Relaxed structures from a DFT study of these cases:
- MoCl5 adsorbed on a full inhibitor layer of diethyl sulfide (bound by Et2S → C2H5S* + C2H5*; 2.6 per nm²) on bare Mo(110)
- MoCl5 adsorbed on a full inhibitor layer of diethyl sulfide (bound by Et2S → C2H5S* + C2H5*; 2.6 per nm²), less one molecule per cell, on bare Mo(110)
- the reaction MoCl5 → MoCl4* + Cl* at a full inhibitor layer of diethyl sulfide (bound by Et2S → C2H5S* + C2H5*; 2.6 per nm²), less one molecule per cell, on bare Mo(110)

They can include metastable forms and reference structures, such as a clean host or a free molecule. Learned potentials proposed many of the starting structures, and made any amorphous part.

A slab (C16Cl5H40Mo89S4, net moment 0.9 μB), relaxed in r2SCAN+rVV10 with the first 44 atoms held:
154
Lattice="12.9631 0 0 -6.1003 11.8623 0 0 0 27.5" pbc="T T F"
Mo 6.482 0 6
Mo 9.15 0.539 6
Mo 11.819 1.078 6
Mo 1.525 1.618 6
Mo 4.194 2.157 6
Mo 6.863 2.696 6
Mo 9.532 3.235 6
Mo -0.762 3.774 6
Mo 1.906 4.314 6
Mo 4.575 4.853 6
Mo 7.244 5.392 6
Mo -3.05 5.931 6
Mo -0.381 6.47 6
Mo 2.288 7.01 6
Mo 4.957 7.549 6
Mo 7.625 8.088 6
Mo -2.669 8.627 6
Mo 0 9.166 6
Mo 2.669 9.706 6
Mo 5.338 10.245 6
Mo -4.957 10.784 6
Mo -2.288 11.323 6
Mo 0 0 8.223
Mo 2.669 0.539 8.223
Mo 5.338 1.078 8.223
Mo 8.007 1.618 8.223
Mo 10.676 2.157 8.223
Mo 0.381 2.696 8.223
Mo 3.05 3.235 8.223
Mo 5.719 3.774 8.223
Mo 8.388 4.314 8.223
Mo -1.906 4.853 8.223
Mo 0.763 5.392 8.223
Mo 3.431 5.931 8.223
Mo 6.1 6.47 8.223
Mo 8.769 7.01 8.223
Mo -1.525 7.549 8.223
Mo 1.144 8.088 8.223
Mo 3.813 8.627 8.223
Mo 6.482 9.166 8.223
Mo -3.813 9.706 8.223
Mo -1.144 10.245 8.223
Mo 1.525 10.784 8.223
Mo 4.194 11.323 8.223
Mo 9.16 0.509 10.419
Mo 11.8 1.094 10.4
Mo 1.522 1.619 10.445
Mo -0.381 6.471 10.414
Mo 2.29 6.986 10.427
Mo -2.642 8.621 10.413
Mo 0.006 9.18 10.431
Mo -4.961 10.786 10.42
Mo 0.395 11.86 10.447
Mo 4.202 2.169 10.525
Mo 6.871 2.678 10.466
Mo 9.524 3.255 10.469
Mo -0.776 3.766 10.472
Mo 1.903 4.306 10.482
Mo 4.579 4.877 10.468
Mo 7.236 5.379 10.479
Mo 9.9 5.933 10.462
Mo 4.957 7.56 10.48
Mo 7.659 8.102 10.465
Mo 2.673 9.69 10.474
Mo 5.338 10.219 10.452
Mo -2.308 11.354 10.47
Mo -0.01 0.033 12.469
Mo -1.543 7.56 12.517
Mo 7.956 1.585 12.555
Mo 10.681 2.068 12.619
Mo 2.979 3.233 12.558
Mo 0.811 5.429 12.615
Mo 6.183 6.557 12.573
Mo 1.102 8.1 12.572
Mo 3.799 8.656 12.638
Mo -3.74 9.672 12.629
Mo -1.089 10.268 12.589
Mo 1.543 10.822 12.645
Mo 2.646 0.493 12.709
Mo 0.35 2.624 12.707
Mo 8.484 4.34 12.7
Mo -1.852 4.825 12.661
Mo 3.41 5.92 12.734
Mo 8.801 7.035 12.658
Mo 6.482 9.196 12.692
Mo 4.148 11.304 12.657
Mo 5.153 1.072 12.818
Mo 5.787 3.816 12.775
S -5.052 10.84 14.319
S 6.592 2.197 14.391
H 1.19 4.589 14.413
C -3.087 8.115 14.372
S 0.356 9.498 14.408
C 4.839 9.527 14.437
C 2.231 4.998 14.479
S 5.222 5.499 14.466
H -2.052 7.823 14.641
H -3.071 9.198 14.625
C 3.779 1.063 14.736
H 2.761 4.045 14.724
H 8.19 6.712 14.737
H 3.115 8.125 14.651
H 5.85 9.081 14.67
H 2.666 1.072 14.771
H 4.916 10.552 14.807
Cl 10.275 0.961 14.88
Mo 11.155 3.267 14.872
Cl -1.04 5.562 14.956
H 3.983 2.082 15.082
Cl 0.424 2.402 15.197
Cl 8.906 4.203 15.152
C 8.891 7.397 15.279
C 3.816 8.765 15.254
H -2.183 10.912 15.512
H 1.535 6.691 15.627
C 4.266 0.05 15.767
C 2.173 5.817 15.772
H 8.226 8.107 15.775
H 3.173 9.471 15.777
H -0.747 11.86 15.78
H 9.39 6.76 16.011
H 4.264 8.068 15.965
H 6.965 5.399 16.078
C 5.977 5.851 16.144
H 3.157 6.163 16.071
C 6.533 2.31 16.238
H 6.111 6.934 16.169
C -4.904 10.948 16.183
C 0.483 9.418 16.278
H 1.657 0.057 16.35
H 7.576 0.417 16.388
H 5.498 2.103 16.503
H 6.757 3.348 16.463
H 1.415 8.888 16.469
H -4.197 10.166 16.466
H 1.749 5.225 16.591
H -0.758 7.67 16.591
H 0.584 10.445 16.624
H 6.044 11.616 16.585
H -1.63 9.206 16.725
H 3.926 0.284 16.785
H 6.275 9.863 16.785
C 7.523 1.377 16.905
H 8.523 1.807 16.913
C -0.683 8.705 16.927
C 6.74 10.842 16.912
H 4.742 4.368 17.147
Cl 11.006 3.14 17.342
C 5.2 5.338 17.343
H 4.41 6.023 17.647
H 7.217 1.198 17.939
H -0.534 8.692 18.01
H 6.922 10.993 17.979
H 5.883 5.221 18.188

A slab (C16Cl5H40Mo89S4, net moment 2.8 μB), relaxed in r2SCAN+rVV10 with the first 44 atoms held:
154
Lattice="12.9631 0 0 -6.1003 11.8623 0 0 0 27.5" pbc="T T F"
Mo 6.482 0 6
Mo 9.15 0.539 6
Mo 11.819 1.078 6
Mo 1.525 1.618 6
Mo 4.194 2.157 6
Mo 6.863 2.696 6
Mo 9.532 3.235 6
Mo -0.762 3.774 6
Mo 1.906 4.314 6
Mo 4.575 4.853 6
Mo 7.244 5.392 6
Mo -3.05 5.931 6
Mo -0.381 6.47 6
Mo 2.288 7.01 6
Mo 4.957 7.549 6
Mo 7.625 8.088 6
Mo -2.669 8.627 6
Mo 0 9.166 6
Mo 2.669 9.706 6
Mo 5.338 10.245 6
Mo -4.957 10.784 6
Mo -2.288 11.323 6
Mo 0 0 8.223
Mo 2.669 0.539 8.223
Mo 5.338 1.078 8.223
Mo 8.007 1.618 8.223
Mo 10.676 2.157 8.223
Mo 0.381 2.696 8.223
Mo 3.05 3.235 8.223
Mo 5.719 3.774 8.223
Mo 8.388 4.314 8.223
Mo -1.906 4.853 8.223
Mo 0.763 5.392 8.223
Mo 3.431 5.931 8.223
Mo 6.1 6.47 8.223
Mo 8.769 7.01 8.223
Mo -1.525 7.549 8.223
Mo 1.144 8.088 8.223
Mo 3.813 8.627 8.223
Mo 6.482 9.166 8.223
Mo -3.813 9.706 8.223
Mo -1.144 10.245 8.223
Mo 1.525 10.784 8.223
Mo 4.194 11.323 8.223
Mo 9.136 0.535 10.444
Mo 11.787 1.099 10.42
Mo 6.868 2.691 10.438
Mo 7.24 5.415 10.443
Mo -3.055 5.941 10.443
Mo -0.357 6.45 10.439
Mo 2.294 6.996 10.392
Mo -2.64 8.606 10.411
Mo 0.01 9.167 10.435
Mo -2.321 11.324 10.442
Mo 6.472 0.004 10.466
Mo 1.514 1.62 10.5
Mo 4.184 2.146 10.476
Mo 9.513 3.246 10.451
Mo -0.764 3.771 10.476
Mo 1.902 4.311 10.466
Mo 4.574 4.848 10.465
Mo 4.964 7.567 10.47
Mo 7.652 8.1 10.483
Mo 2.677 9.708 10.469
Mo 5.349 10.243 10.466
Mo -4.952 10.783 10.469
Mo 12.907 0.101 12.582
Mo 5.358 1.113 12.607
Mo 10.663 2.063 12.585
Mo 5.694 3.794 12.597
Mo 8.474 4.277 12.596
Mo -1.859 4.848 12.598
Mo 3.443 5.915 12.581
Mo 6.162 6.538 12.617
Mo -1.556 7.524 12.561
Mo 1.096 8.114 12.554
Mo 3.814 8.637 12.631
Mo -1.117 10.242 12.581
Mo 4.151 11.251 12.626
Mo 2.664 0.574 12.728
Mo 7.971 1.592 12.666
Mo 0.343 2.758 12.673
Mo 3.043 3.15 12.658
Mo 0.779 5.432 12.678
Mo 8.797 6.972 12.706
Mo 6.438 9.178 12.682
Mo -3.678 9.601 12.664
Mo 1.554 10.838 12.675
S -4.762 10.948 14.294
S 4.978 5.353 14.376
S 0.336 9.5 14.38
C 4.69 9.711 14.426
C -0.277 4.595 14.461
H 1.289 6.209 14.543
C -3.03 7.835 14.481
C 3.21 1.767 14.618
S 8.74 2.916 14.585
H 8.277 6.296 14.588
Cl 12.043 1.511 14.684
H 3.283 2.894 14.705
H -1.369 4.683 14.712
H -1.956 7.6 14.69
H 5.759 9.468 14.685
H 4.618 10.795 14.705
H 5.405 1.381 14.813
H 0.006 3.628 14.884
H -3.156 8.865 14.853
H 3.441 7.999 15.074
H 2.325 1.596 15.233
C 0.528 5.646 15.192
C 9.05 6.852 15.23
C 4.43 1.198 15.329
C 3.813 8.971 15.443
H 4.336 0.12 15.464
H 6.579 3.436 15.46
H -0.092 6.436 15.612
H 9.62 6.044 15.692
H 2.948 9.586 15.677
C 7.537 3.274 15.957
H 1.143 5.185 15.968
H 8.421 7.344 15.973
C -4.574 10.949 16.142
C 5.159 5.696 16.195
C 0.329 9.233 16.225
H 4.588 1.651 16.317
H 4.866 6.738 16.309
H -3.56 10.58 16.312
H 1.489 0.139 16.437
H 7.898 4.215 16.378
H 6.223 5.603 16.411
H 1.095 8.475 16.397
H -0.649 8.789 16.429
H 4.357 8.783 16.374
H 7.345 9.083 16.501
H 7.221 1.235 16.555
H 6.339 10.528 16.701
H 3.253 4.827 16.751
C 7.34 10.119 16.846
H 1.536 10.938 16.782
H -0.208 11.23 16.844
H 4.618 3.724 16.899
C 7.471 2.194 17.006
C 4.307 4.762 17.023
C 0.572 10.49 17.023
Cl 10.214 0.101 17.068
Cl 1.148 2.721 17.212
Cl 10.808 3.799 17.273
Mo 11.911 1.762 17.367
H 8.419 2.086 17.528
H 6.699 2.445 17.741
H 7.543 10.127 17.92
H 4.397 5.014 18.082
H 0.573 10.251 18.089
Cl 12.195 1.205 19.573

A slab (C16Cl5H40Mo89S4, net moment 0.8 μB), relaxed in r2SCAN+rVV10 with the first 44 atoms held:
154
Lattice="12.9631 0 0 -6.1003 11.8623 0 0 0 27.5" pbc="T T F"
Mo 6.482 0 6
Mo 9.15 0.539 6
Mo 11.819 1.078 6
Mo 1.525 1.618 6
Mo 4.194 2.157 6
Mo 6.863 2.696 6
Mo 9.532 3.235 6
Mo -0.762 3.774 6
Mo 1.906 4.314 6
Mo 4.575 4.853 6
Mo 7.244 5.392 6
Mo -3.05 5.931 6
Mo -0.381 6.47 6
Mo 2.288 7.01 6
Mo 4.957 7.549 6
Mo 7.625 8.088 6
Mo -2.669 8.627 6
Mo 0 9.166 6
Mo 2.669 9.706 6
Mo 5.338 10.245 6
Mo -4.957 10.784 6
Mo -2.288 11.323 6
Mo 0 0 8.223
Mo 2.669 0.539 8.223
Mo 5.338 1.078 8.223
Mo 8.007 1.618 8.223
Mo 10.676 2.157 8.223
Mo 0.381 2.696 8.223
Mo 3.05 3.235 8.223
Mo 5.719 3.774 8.223
Mo 8.388 4.314 8.223
Mo -1.906 4.853 8.223
Mo 0.763 5.392 8.223
Mo 3.431 5.931 8.223
Mo 6.1 6.47 8.223
Mo 8.769 7.01 8.223
Mo -1.525 7.549 8.223
Mo 1.144 8.088 8.223
Mo 3.813 8.627 8.223
Mo 6.482 9.166 8.223
Mo -3.813 9.706 8.223
Mo -1.144 10.245 8.223
Mo 1.525 10.784 8.223
Mo 4.194 11.323 8.223
Mo 9.16 0.511 10.421
Mo 11.798 1.094 10.402
Mo 1.52 1.62 10.444
Mo -0.383 6.47 10.414
Mo 2.29 6.988 10.423
Mo -2.642 8.62 10.415
Mo 0.005 9.179 10.43
Mo -4.961 10.787 10.42
Mo 0.394 11.859 10.447
Mo 4.201 2.17 10.525
Mo 6.872 2.678 10.465
Mo 9.526 3.257 10.47
Mo -0.777 3.764 10.47
Mo 1.904 4.306 10.482
Mo 4.58 4.879 10.466
Mo 7.235 5.378 10.481
Mo 9.901 5.934 10.463
Mo 4.956 7.56 10.481
Mo 7.659 8.102 10.465
Mo 2.673 9.692 10.474
Mo 5.337 10.219 10.452
Mo -2.309 11.354 10.47
Mo -0.011 0.035 12.468
Mo -1.541 7.562 12.526
Mo 7.956 1.585 12.551
Mo 10.684 2.07 12.622
Mo 2.982 3.228 12.556
Mo 0.817 5.415 12.596
Mo 6.183 6.556 12.573
Mo 1.104 8.098 12.566
Mo 3.797 8.655 12.637
Mo -3.74 9.674 12.631
Mo -1.092 10.269 12.589
Mo 1.542 10.818 12.647
Mo 2.643 0.497 12.71
Mo 0.347 2.628 12.712
Mo 8.49 4.342 12.705
Mo -1.849 4.841 12.668
Mo 3.408 5.922 12.738
Mo 8.8 7.037 12.66
Mo 6.481 9.198 12.691
Mo 4.143 11.306 12.66
Mo 5.152 1.071 12.818
Mo 5.78 3.81 12.774
S -5.055 10.847 14.321
S 6.594 2.193 14.389
H 1.161 4.633 14.422
C -3.1 8.118 14.377
S 0.348 9.487 14.406
C 4.843 9.533 14.434
C 2.205 5.037 14.49
S 5.212 5.495 14.457
H -3.089 9.202 14.624
C 3.775 1.072 14.736
H 8.173 6.715 14.732
H -2.068 7.829 14.655
H 3.129 8.125 14.661
H 5.851 9.076 14.663
H 2.661 1.082 14.77
H 2.729 4.088 14.752
H 4.935 10.556 14.804
Cl 10.294 0.947 14.881
Mo 11.138 3.266 14.873
Cl -1.09 5.565 14.989
H 3.98 2.091 15.081
Cl 0.418 2.417 15.199
Cl 8.887 4.198 15.161
C 8.873 7.4 15.278
C 3.817 8.783 15.257
H -2.195 10.92 15.509
H 1.495 6.745 15.603
C 4.259 0.055 15.765
C 2.141 5.881 15.767
H 8.204 8.11 15.77
H 3.166 9.496 15.76
H -0.755 11.86 15.776
H 9.367 6.762 16.013
H 4.264 8.104 15.987
H 6.935 5.387 16.088
C 5.941 5.827 16.148
H 3.121 6.242 16.06
C 6.537 2.292 16.237
H 6.062 6.911 16.194
C -4.904 10.949 16.186
C 0.48 9.42 16.275
H 1.648 0.063 16.355
H 7.592 0.403 16.356
H 5.502 2.083 16.502
H 6.762 3.328 16.471
H 1.411 8.891 16.468
H -4.189 10.173 16.464
H 1.722 5.302 16.598
H -0.767 7.679 16.605
H 0.583 10.45 16.614
H 6.04 11.595 16.601
H -1.632 9.219 16.731
H 3.921 0.29 16.784
H 6.289 9.844 16.791
C 7.528 1.352 16.892
H 8.526 1.789 16.916
C -0.687 8.716 16.933
C 6.745 10.827 16.92
H 4.692 4.32 17.097
Cl 10.984 3.111 17.343
C 5.15 5.283 17.325
H 4.357 5.96 17.638
H 7.217 1.15 17.92
H -0.534 8.711 18.015
H 6.93 10.974 17.987
H 5.822 5.14 18.175

A slab (C16H40Mo88S4), relaxed in r2SCAN+rVV10 with the first 44 atoms held:
148
Lattice="12.9631 0 0 -6.1003 11.8623 0 0 0 25" pbc="T T F"
Mo 6.482 0 6
Mo 9.15 0.539 6
Mo 11.819 1.078 6
Mo 1.525 1.618 6
Mo 4.194 2.157 6
Mo 6.863 2.696 6
Mo 9.532 3.235 6
Mo -0.762 3.774 6
Mo 1.906 4.314 6
Mo 4.575 4.853 6
Mo 7.244 5.392 6
Mo -3.05 5.931 6
Mo -0.381 6.47 6
Mo 2.288 7.01 6
Mo 4.957 7.549 6
Mo 7.625 8.088 6
Mo -2.669 8.627 6
Mo 0 9.166 6
Mo 2.669 9.706 6
Mo 5.338 10.245 6
Mo -4.957 10.784 6
Mo -2.288 11.323 6
Mo 0 0 8.223
Mo 2.669 0.539 8.223
Mo 5.338 1.078 8.223
Mo 8.007 1.618 8.223
Mo 10.676 2.157 8.223
Mo 0.381 2.696 8.223
Mo 3.05 3.235 8.223
Mo 5.719 3.774 8.223
Mo 8.388 4.314 8.223
Mo -1.906 4.853 8.223
Mo 0.763 5.392 8.223
Mo 3.431 5.931 8.223
Mo 6.1 6.47 8.223
Mo 8.769 7.01 8.223
Mo -1.525 7.549 8.223
Mo 1.144 8.088 8.223
Mo 3.813 8.627 8.223
Mo 6.482 9.166 8.223
Mo -3.813 9.706 8.223
Mo -1.144 10.245 8.223
Mo 1.525 10.784 8.223
Mo 4.194 11.323 8.223
Mo 11.823 1.074 10.393
Mo 6.876 2.686 10.425
Mo 7.236 5.412 10.437
Mo -0.36 6.455 10.449
Mo 2.286 7.003 10.424
Mo -2.647 8.611 10.43
Mo -2.322 11.319 10.449
Mo 6.473 0.003 10.467
Mo 9.149 0.543 10.46
Mo 1.532 1.62 10.474
Mo 4.192 2.148 10.476
Mo 9.528 3.243 10.451
Mo -0.774 3.767 10.46
Mo 1.903 4.322 10.456
Mo 4.572 4.854 10.455
Mo 9.904 5.94 10.457
Mo 4.954 7.564 10.475
Mo 7.649 8.095 10.476
Mo 0.004 9.164 10.455
Mo 2.671 9.703 10.476
Mo 5.342 10.241 10.459
Mo -4.938 10.784 10.465
Mo 0.014 0.067 12.569
Mo 5.374 1.122 12.593
Mo 10.646 2.085 12.602
Mo 0.297 2.738 12.595
Mo 3.063 3.181 12.625
Mo 5.716 3.786 12.597
Mo 8.444 4.293 12.573
Mo -1.845 4.867 12.616
Mo 3.411 5.89 12.6
Mo 6.154 6.513 12.615
Mo -1.577 7.526 12.593
Mo 1.078 8.086 12.602
Mo 6.42 9.158 12.644
Mo -1.143 10.273 12.588
Mo 4.209 11.304 12.627
Mo 7.972 1.572 12.664
Mo 0.762 5.396 12.653
Mo 8.786 7.021 12.699
Mo 3.821 8.637 12.658
Mo -3.785 9.711 12.696
Mo 1.553 10.832 12.664
Mo 2.672 0.63 12.796
S 9.198 2.854 14.381
C -0.199 4.353 14.446
S 5.02 5.278 14.382
S 0.335 9.593 14.392
C 4.771 9.69 14.41
S -4.759 11.116 14.399
C -3.066 7.932 14.48
H -0.076 3.24 14.625
H 8.228 6.412 14.623
C 3.081 1.941 14.685
H 3.173 3.067 14.696
H -1.299 4.49 14.659
H -2.002 7.669 14.713
H 3.252 8.061 14.678
H 5.841 9.525 14.694
H 4.593 10.764 14.692
H -3.158 8.976 14.821
H 5.234 1.631 14.952
H 2.156 1.803 15.257
C 8.961 7.018 15.255
C 3.905 8.773 15.263
C 4.28 1.421 15.476
H 4.221 0.34 15.629
H 1.603 4.88 15.555
C 0.526 5.05 15.611
H 0.364 6.131 15.577
H 9.5 6.248 15.811
H 8.304 7.584 15.92
H 4.51 8.119 15.894
H 3.2 9.338 15.873
H 6.595 0.156 16.138
H 10.165 0.697 16.097
H 2.096 11.304 16.091
C 9.073 2.548 16.218
C 5.478 5.426 16.188
C 0.492 9.867 16.231
H 6.234 4.655 16.346
H 5.943 6.407 16.309
C -4.568 11.078 16.254
H 8.082 2.126 16.389
H 1.841 0.223 16.538
H 4.387 1.9 16.462
H 11.165 2.09 16.487
H -3.742 10.391 16.457
C 1.106 11.213 16.545
H 0.172 4.683 16.584
H 1.086 9.032 16.607
H -0.524 9.774 16.621
H 6.289 11.32 16.65
C 10.19 1.63 16.664
H 9.13 3.533 16.687
H 6.835 9.64 16.693
H 3.804 4.267 16.908
H 3.508 6.005 16.858
C 7.113 10.666 16.944
C 4.263 5.245 17.071
H 1.199 11.354 17.626
H 10.099 1.397 17.728
H 7.231 10.73 18.029
H 4.539 5.32 18.126

A slab (C16Cl5H40Mo89S4, net moment 0.8 μB), relaxed in r2SCAN+rVV10 with the first 44 atoms held:
154
Lattice="12.9631 0 0 -6.1003 11.8623 0 0 0 27.5" pbc="T T F"
Mo 6.482 0 6
Mo 9.15 0.539 6
Mo 11.819 1.078 6
Mo 1.525 1.618 6
Mo 4.194 2.157 6
Mo 6.863 2.696 6
Mo 9.532 3.235 6
Mo -0.762 3.774 6
Mo 1.906 4.314 6
Mo 4.575 4.853 6
Mo 7.244 5.392 6
Mo -3.05 5.931 6
Mo -0.381 6.47 6
Mo 2.288 7.01 6
Mo 4.957 7.549 6
Mo 7.625 8.088 6
Mo -2.669 8.627 6
Mo 0 9.166 6
Mo 2.669 9.706 6
Mo 5.338 10.245 6
Mo -4.957 10.784 6
Mo -2.288 11.323 6
Mo 0 0 8.223
Mo 2.669 0.539 8.223
Mo 5.338 1.078 8.223
Mo 8.007 1.618 8.223
Mo 10.676 2.157 8.223
Mo 0.381 2.696 8.223
Mo 3.05 3.235 8.223
Mo 5.719 3.774 8.223
Mo 8.388 4.314 8.223
Mo -1.906 4.853 8.223
Mo 0.763 5.392 8.223
Mo 3.431 5.931 8.223
Mo 6.1 6.47 8.223
Mo 8.769 7.01 8.223
Mo -1.525 7.549 8.223
Mo 1.144 8.088 8.223
Mo 3.813 8.627 8.223
Mo 6.482 9.166 8.223
Mo -3.813 9.706 8.223
Mo -1.144 10.245 8.223
Mo 1.525 10.784 8.223
Mo 4.194 11.323 8.223
Mo 9.158 0.512 10.418
Mo 11.797 1.094 10.399
Mo 1.52 1.618 10.444
Mo -0.383 6.474 10.419
Mo 2.29 6.985 10.423
Mo -2.64 8.622 10.415
Mo 0.006 9.18 10.432
Mo -4.962 10.786 10.423
Mo 0.393 11.86 10.448
Mo 4.2 2.169 10.523
Mo 6.872 2.68 10.465
Mo 9.526 3.255 10.466
Mo -0.774 3.766 10.472
Mo 1.903 4.308 10.483
Mo 4.58 4.877 10.469
Mo 7.236 5.377 10.477
Mo 9.904 5.927 10.452
Mo 4.96 7.559 10.483
Mo 7.657 8.106 10.461
Mo 2.673 9.69 10.474
Mo 5.333 10.22 10.454
Mo -2.312 11.351 10.477
Mo 12.943 0.036 12.466
Mo 7.957 1.592 12.547
Mo -1.547 7.56 12.526
Mo 10.681 2.071 12.619
Mo 2.982 3.225 12.555
Mo 0.823 5.42 12.619
Mo 6.209 6.566 12.585
Mo 8.807 7.025 12.636
Mo 1.108 8.098 12.569
Mo 3.792 8.654 12.631
Mo -3.739 9.641 12.65
Mo -1.091 10.264 12.595
Mo 1.542 10.819 12.642
Mo 2.64 0.491 12.708
Mo 0.35 2.627 12.707
Mo 8.486 4.362 12.712
Mo -1.853 4.829 12.651
Mo 3.413 5.923 12.743
Mo 6.487 9.193 12.703
Mo 4.144 11.301 12.661
Mo 5.154 1.068 12.821
Mo 5.781 3.815 12.772
S -5.061 10.844 14.313
S 6.599 2.201 14.385
H 1.19 4.601 14.431
S 5.217 5.508 14.446
C -3.162 8.072 14.427
S 0.358 9.489 14.403
C 4.826 9.544 14.429
C 2.226 5.022 14.495
H -3.058 9.194 14.52
H -2.098 7.803 14.626
C 3.779 1.07 14.733
H 2.766 4.078 14.747
H 3.125 8.147 14.748
H 5.831 9.072 14.657
H 2.665 1.084 14.762
H 4.948 10.57 14.784
Cl 10.272 0.964 14.88
Mo 11.126 3.282 14.869
Cl -1.05 5.566 14.952
H 3.984 2.09 15.078
Cl 0.398 2.413 15.194
Cl 8.89 4.272 15.15
C 3.806 8.834 15.304
H -2.201 10.921 15.51
H 1.493 6.71 15.621
H 7.982 7.969 15.606
C 9.022 7.643 15.676
C 4.255 0.055 15.767
C 2.162 5.861 15.775
H 9.036 6.563 15.8
H 3.161 9.578 15.769
H -0.758 11.857 15.786
H 6.929 5.456 16.072
C 5.915 5.845 16.143
H 3.136 6.248 16.055
H 4.264 8.211 16.077
C 6.548 2.309 16.233
H 5.987 6.932 16.201
C -4.915 10.971 16.174
H 1.627 0.092 16.331
C 0.504 9.412 16.27
H 7.601 0.419 16.354
H 5.512 2.105 16.499
H 6.778 3.346 16.46
H 1.417 8.847 16.452
H -4.197 10.203 16.458
H 1.767 5.272 16.611
H -0.812 7.721 16.582
H -3.505 8.072 16.587
H 0.648 10.436 16.612
H 6.02 11.599 16.577
H -1.606 9.296 16.736
H 3.912 0.293 16.784
H 6.293 9.853 16.785
C 7.533 1.366 16.893
H 8.53 1.804 16.927
C -0.684 8.747 16.927
C 6.734 10.843 16.905
H 4.701 4.291 17.065
Cl 10.971 3.15 17.336
C 5.148 5.254 17.314
H 4.35 5.909 17.657
H 7.213 1.16 17.918
H -0.528 8.719 18.008
H 6.916 11.004 17.971
H 5.833 5.096 18.151

A slab (C12Cl5H30Mo89S3, net moment 1 μB), relaxed in r2SCAN+rVV10 with the first 44 atoms held:
139
Lattice="12.9631 0 0 -6.1003 11.8623 0 0 0 25" pbc="T T F"
Mo 6.482 0 6
Mo 9.15 0.539 6
Mo 11.819 1.078 6
Mo 1.525 1.618 6
Mo 4.194 2.157 6
Mo 6.863 2.696 6
Mo 9.532 3.235 6
Mo -0.762 3.774 6
Mo 1.906 4.314 6
Mo 4.575 4.853 6
Mo 7.244 5.392 6
Mo -3.05 5.931 6
Mo -0.381 6.47 6
Mo 2.288 7.01 6
Mo 4.957 7.549 6
Mo 7.625 8.088 6
Mo -2.669 8.627 6
Mo 0 9.166 6
Mo 2.669 9.706 6
Mo 5.338 10.245 6
Mo -4.957 10.784 6
Mo -2.288 11.323 6
Mo 0 0 8.223
Mo 2.669 0.539 8.223
Mo 5.338 1.078 8.223
Mo 8.007 1.618 8.223
Mo 10.676 2.157 8.223
Mo 0.381 2.696 8.223
Mo 3.05 3.235 8.223
Mo 5.719 3.774 8.223
Mo 8.388 4.314 8.223
Mo -1.906 4.853 8.223
Mo 0.763 5.392 8.223
Mo 3.431 5.931 8.223
Mo 6.1 6.47 8.223
Mo 8.769 7.01 8.223
Mo -1.525 7.549 8.223
Mo 1.144 8.088 8.223
Mo 3.813 8.627 8.223
Mo 6.482 9.166 8.223
Mo -3.813 9.706 8.223
Mo -1.144 10.245 8.223
Mo 1.525 10.784 8.223
Mo 4.194 11.323 8.223
Mo 11.826 1.067 10.393
Mo 6.909 2.694 10.415
Mo 9.534 3.244 10.422
Mo 4.567 4.842 10.433
Mo 2.264 7.018 10.41
Mo -2.308 11.326 10.445
Mo 9.168 0.541 10.462
Mo 1.546 1.647 10.464
Mo 4.219 2.165 10.452
Mo -0.773 3.769 10.486
Mo 1.905 4.306 10.465
Mo 7.226 5.411 10.464
Mo 9.893 5.911 10.504
Mo -0.393 6.451 10.457
Mo 4.956 7.567 10.463
Mo 7.65 8.09 10.482
Mo -2.664 8.611 10.451
Mo -0.004 9.173 10.463
Mo 2.668 9.712 10.486
Mo 5.34 10.239 10.456
Mo -4.948 10.79 10.463
Mo 0.382 11.86 10.456
Mo 0.073 0.016 12.537
Mo 5.696 3.748 12.542
Mo 3.426 5.988 12.498
Mo 2.758 0.641 12.618
Mo 5.337 1.103 12.572
Mo 8.046 1.624 12.639
Mo 10.7 2.096 12.632
Mo 0.38 2.73 12.56
Mo 6.092 6.468 12.602
Mo -1.586 7.514 12.584
Mo 1.086 8.1 12.585
Mo 6.407 9.136 12.617
Mo -1.122 10.281 12.598
Mo 4.227 11.276 12.611
Mo 8.354 4.298 12.711
Mo 0.758 5.399 12.676
Mo 8.744 7.082 12.712
Mo 3.825 8.635 12.682
Mo -3.785 9.728 12.724
Mo 1.552 10.83 12.665
Mo 3.065 3.29 12.757
Mo -2 4.779 12.751
C 1.282 3.814 14.43
S 4.539 4.827 14.35
C -3.093 8.076 14.433
S 0.336 9.56 14.395
S -4.547 11.398 14.383
C 4.856 9.563 14.468
H 0.708 6.03 14.622
H 8.011 6.84 14.627
H 3.281 7.958 14.599
H 2.254 3.341 14.736
H -2.07 7.71 14.708
H -3.062 9.149 14.72
H 5.94 9.394 14.714
H 0.525 3.107 14.825
H 4.65 10.587 14.819
Cl 11.301 1.231 14.916
Mo 9.518 2.909 14.89
Cl 7.856 1.055 15.026
Cl 7.68 4.387 15.102
Cl -1.914 4.783 15.223
C 1.171 5.145 15.175
C 8.82 7.354 15.243
C 3.999 8.569 15.237
H 2.147 5.518 15.471
H 4.598 7.808 15.741
H 8.224 8.053 15.832
H 9.224 6.559 15.866
H 3.337 9.068 15.946
H 3.944 2.38 15.985
H 5.696 2.603 16.044
H 0.513 5.063 16.04
H -0.802 11.644 16.095
H 1.378 1.005 16.23
C 4.576 4.441 16.192
C 0.514 9.941 16.212
C -4.421 11.819 16.186
H 1.445 10.498 16.319
C 4.747 2.961 16.446
H -3.363 11.741 16.439
H 3.644 4.832 16.603
H 5.41 5.025 16.582
H -1.597 10.145 16.606
H 0.602 8.973 16.708
C -0.682 10.735 16.69
H 6.615 11.012 16.731
H -4.997 9.893 16.988
C -5.305 10.939 17.042
Cl 9.55 2.725 17.323
H 4.739 2.773 17.523
H -0.547 11.023 17.735
H -5.243 11.254 18.085
